Relaxed structures from a DFT study of rock-salt MgO; (111) film at +2% biaxial strain

They can include metastable forms, forms that only their symmetry keeps from distorting, and reference structures, such as a clean host or a free molecule. Many lattices were held, and may come from another functional. Learned potentials proposed many of the starting structures, and made any amorphous part.

A crystal, started in the rock salt structure (MgO), relaxed in PBEsol while clamped as a (111) film:
{"group": "R-3m", "cell": {"a": 3.037, "c": 7.241}, "sites": [["Mg", "3b", 0, 0, 0.5], ["O", "3a", 0, 0, 0]]}

A crystal, started in the rock salt structure (MgO), relaxed in r2SCAN+rVV10 while clamped as a (111) film:
{"group": "R-3m", "cell": {"a": 3.02, "c": 7.202}, "sites": [["Mg", "3b", 0, 0, 0.5], ["O", "3a", 0, 0, 0]]}

A crystal, started in the rock salt structure (MgO), relaxed in LDA while clamped as a (111) film:
{"group": "R-3m", "cell": {"a": 3.002, "c": 7.153}, "sites": [["Mg", "3b", 0, 0, 0.5], ["O", "3a", 0, 0, 0]]}
